Relaxed structures: Pt3Sn(111) on SnO2(110) (rutile structure)

The metal film is strained to fit the substrate, and the learned potential PET-MAD placed it. DFT then relaxed the substrate's upper half and the film's two nearest planes, with the rest of the film rigid.

The substrate's slab alone (72 O and 36 Sn atoms), relaxed in r2SCAN+rVV10:
108
Lattice="-6.7118 6.3949 0 -6.7118 -12.7898 0 0 0 29.5064" pbc="T T F"
O -10.069 -6.395 5.5
O -3.357 -6.395 5.5
O -10.069 -3.197 5.5
O -3.357 -3.197 5.5
O -3.357 0 5.5
O -3.357 3.197 5.5
O -7.956 -11.191 6.657
Sn -10.068 -7.994 6.673
O -7.956 -7.994 6.657
O -5.468 -7.994 6.657
O -12.18 -4.796 6.657
Sn -10.068 -4.796 6.673
O -7.956 -4.796 6.657
O -5.468 -4.796 6.657
Sn -3.356 -4.796 6.673
Sn -10.068 -1.599 6.673
O -7.956 -1.599 6.657
O -5.468 -1.599 6.657
Sn -3.356 -1.599 6.673
O -1.244 -1.599 6.657
O -7.956 1.598 6.657
O -5.468 1.599 6.657
Sn -3.356 1.599 6.673
O -5.468 4.796 6.657
Sn -6.712 -9.592 6.886
Sn -6.712 -6.395 6.886
Sn -6.712 -3.198 6.886
Sn -6.712 0 6.886
Sn 0 0 6.886
Sn -6.712 3.197 6.886
O -10.067 -6.395 8.12
O -3.355 -6.395 8.12
O -10.067 -3.198 8.12
O -3.355 -3.198 8.12
O -3.355 0 8.12
O -3.355 3.197 8.12
O -6.712 -9.592 8.879
O -6.712 -6.395 8.879
O -6.712 -3.197 8.879
O -6.712 0 8.879
O 0 0 8.879
O -6.712 3.197 8.879
Sn -6.712 -11.191 10.178
O -11.371 -7.994 10.178
O -8.764 -7.994 10.178
Sn -6.712 -7.994 10.178
O -4.66 -7.994 10.178
Sn -10.068 -6.395 10.178
Sn -3.356 -6.395 10.178
O -11.371 -4.796 10.178
O -8.764 -4.796 10.178
Sn -6.712 -4.796 10.178
O -4.66 -4.796 10.178
Sn -10.068 -3.197 10.178
Sn -3.356 -3.197 10.178
O -8.764 -1.599 10.178
Sn -6.712 -1.599 10.178
O -4.66 -1.599 10.178
O -2.052 -1.599 10.178
Sn -3.356 0 10.178
O -8.764 1.599 10.178
Sn -6.712 1.599 10.178
O -4.66 1.599 10.178
O -2.052 1.599 10.178
Sn -3.356 3.197 10.178
Sn -6.712 4.796 10.178
O -6.712 -9.592 11.476
O -6.712 -6.395 11.476
O -6.712 -3.197 11.476
O -6.712 0 11.476
O 0 0 11.476
O -6.712 3.197 11.476
O -10.069 -6.395 12.235
O -3.357 -6.395 12.235
O -10.069 -3.197 12.235
O -3.357 -3.197 12.235
O -3.357 0 12.235
O -3.357 3.197 12.235
Sn -6.713 -9.592 13.468
Sn -6.713 -6.395 13.468
Sn -6.713 -3.197 13.468
Sn -6.713 0 13.468
Sn -0.001 0 13.468
Sn -6.713 3.197 13.468
O -7.957 -11.191 13.697
Sn -10.069 -7.994 13.682
O -7.957 -7.994 13.697
O -5.469 -7.994 13.698
O -12.181 -4.796 13.698
Sn -10.069 -4.796 13.682
O -7.957 -4.796 13.697
O -5.469 -4.796 13.698
Sn -3.357 -4.796 13.682
Sn -10.069 -1.599 13.682
O -7.957 -1.599 13.697
O -5.469 -1.599 13.698
Sn -3.357 -1.599 13.682
O -1.246 -1.599 13.697
O -7.957 1.599 13.697
O -5.469 1.599 13.698
Sn -3.357 1.599 13.682
O -5.469 4.796 13.698
O -10.068 -6.395 14.854
O -3.357 -6.395 14.854
O -10.068 -3.197 14.854
O -3.357 -3.197 14.854
O -3.357 0 14.854
O -3.357 3.197 14.854

The strained film alone (60 Pt and 20 Sn atoms), relaxed in r2SCAN+rVV10:
80
Lattice="-6.7118 6.3949 0 -6.7118 -12.7898 0 0 0 29.5064" pbc="T T F"
Sn -7.236 -12.07 16.431
Sn -8.579 -6.954 16.431
Sn -4.552 -3.117 16.431
Sn -9.921 -1.838 16.431
Sn -5.894 1.999 16.431
Pt -7.898 -9.51 16.86
Pt -10.587 -8.87 16.853
Pt -5.898 -7.588 16.855
Pt -11.267 -6.31 16.855
Pt -3.871 -5.673 16.86
Pt -6.56 -5.033 16.853
Pt -9.24 -4.395 16.86
Pt -11.929 -3.754 16.853
Pt -7.24 -2.473 16.855
Pt -2.533 -1.196 16.853
Pt -5.213 -0.558 16.86
Pt -7.902 0.083 16.853
Pt -3.213 1.364 16.855
Pt -8.583 2.643 16.855
Pt -6.556 4.558 16.86
Sn -9.421 -9.927 19.136
Sn -5.394 -6.09 19.136
Sn -10.764 -4.811 19.136
Sn -1.367 -2.253 19.136
Sn -6.737 -0.974 19.136
Pt -6.738 -10.574 19.232
Pt -4.716 -8.645 19.237
Pt -7.415 -8.009 19.232
Pt -10.086 -7.366 19.237
Pt -12.784 -6.73 19.232
Pt -8.08 -5.458 19.232
Pt -3.388 -4.172 19.232
Pt -6.059 -3.529 19.237
Pt -8.757 -2.893 19.232
Pt -4.053 -1.622 19.232
Pt -9.423 -0.343 19.232
Pt -2.032 0.308 19.237
Pt -4.73 0.944 19.232
Pt -7.401 1.587 19.237
Pt -5.396 3.494 19.232
Pt -8.272 -10.99 21.619
Sn -6.258 -9.072 21.619
Pt -8.943 -8.433 21.619
Sn -11.627 -7.793 21.619
Pt -4.245 -7.154 21.619
Pt -6.929 -6.514 21.619
Pt -9.614 -5.875 21.619
Pt -12.299 -5.235 21.619
Pt -4.916 -4.596 21.619
Sn -7.6 -3.956 21.619
Pt -10.285 -3.317 21.619
Pt -2.902 -2.677 21.619
Pt -5.587 -2.038 21.619
Pt -8.272 -1.398 21.619
Pt -0.889 -0.759 21.619
Sn -3.573 -0.119 21.619
Pt -6.258 0.52 21.619
Sn -8.943 1.16 21.619
Pt -4.244 2.439 21.619
Pt -6.929 3.078 21.619
Sn -7.153 -12.056 23.934
Pt -7.824 -9.498 23.934
Pt -10.509 -8.859 23.934
Pt -5.811 -7.58 23.934
Sn -8.495 -6.94 23.934
Pt -11.18 -6.301 23.934
Pt -3.797 -5.661 23.934
Pt -6.482 -5.022 23.934
Pt -9.166 -4.383 23.934
Pt -11.851 -3.743 23.934
Sn -4.468 -3.103 23.934
Pt -7.153 -2.464 23.934
Sn -9.838 -1.825 23.934
Pt -2.455 -1.185 23.934
Pt -5.139 -0.546 23.934
Pt -7.824 0.094 23.934
Pt -3.126 1.373 23.934
Sn -5.811 2.012 23.934
Pt -8.495 2.652 23.934
Pt -6.482 4.57 23.934
